Relaxed crystal structures

DyBiBr6 (C2), relaxed in r2SCAN+rVV10:
{"group": "C2", "cell": {"a": 7.112, "b": 12.305, "c": 6.774, "beta": 110.33}, "sites": [["Dy", "2a", 0, 0, 0], ["Bi", "2a", 0, 0.6673, 0], ["Br", "4c", 0.2403, 0.0029, 0.7498], ["Br", "4c", 0.2372, 0.8377, 0.2567], ["Br", "4c", 0.2511, 0.6598, 0.7482]]}

DyBiBr6 (C2), relaxed in rev-vdW-DF2:
{"group": "C2", "cell": {"a": 7.122, "b": 12.328, "c": 6.8, "beta": 110.27}, "sites": [["Dy", "2a", 0, 0, 0], ["Bi", "2a", 0, 0.6673, 0], ["Br", "4c", 0.2403, 0.0017, 0.7495], ["Br", "4c", 0.239, 0.8383, 0.2574], ["Br", "4c", 0.2526, 0.6602, 0.7475]]}

LiBiBr4 (C2/m), relaxed in r2SCAN+rVV10:
{"group": "C2/m", "cell": {"a": 14.444, "b": 4.063, "c": 6.964, "beta": 118.73}, "sites": [["Li", "2a", 0, 0, 0], ["Bi", "2d", 0, 0.5, 0.5], ["Br", "4i", 0.1321, 0, 0.8047], ["Br", "4i", 0.3809, 0, 0.7241]]}

LiBiBr4 (P2/c), relaxed in r2SCAN+rVV10:
{"group": "P2/c", "cell": {"a": 6.353, "b": 7.951, "c": 6.98, "beta": 90.99}, "sites": [["Bi", "2e", 0, 0.1606, 0.25], ["Li", "2f", 0.5, 0.6246, 0.25], ["Br", "4g", 0.2566, 0.1194, 0.9172], ["Br", "4g", 0.2627, 0.3944, 0.4277]]}

Li3BiBr6 (C2), relaxed in r2SCAN:
{"group": "C2", "cell": {"a": 6.961, "b": 12.072, "c": 6.91, "beta": 110.24}, "sites": [["Li", "2a", 0, 0, 0], ["Li", "2a", 0, 0.3407, 0], ["Li", "2b", 0, 0.5085, 0.5], ["Bi", "2a", 0, 0.6692, 0], ["Br", "4c", 0.2411, 0.5001, 0.2555], ["Br", "4c", 0.2411, 0.1616, 0.2444], ["Br", "4c", 0.2413, 0.3462, 0.7659]]}

Li3BiBr6 (C2/m), relaxed in r2SCAN+rVV10:
{"group": "C2/m", "cell": {"a": 6.911, "b": 11.799, "c": 6.79, "beta": 109.9}, "sites": [["Bi", "2a", 0, 0, 0], ["Li", "4g", 0, 0.3383, 0], ["Li", "2d", 0, 0.5, 0.5], ["Br", "4i", 0.7391, 0, 0.2492], ["Br", "8j", 0.2668, 0.1695, 0.25]]}

DyBiBr6 (R3), relaxed in r2SCAN+rVV10:
{"group": "R3", "cell": {"a": 7.101, "c": 18.98}, "sites": [["Dy", "3a", 0, 0, 0.1667], ["Bi", "3a", 0, 0, 0.8341], ["Br", "9b", 0.3265, 0.3185, 0.0822], ["Br", "9b", 0.3236, 0.0052, 0.2516]]}
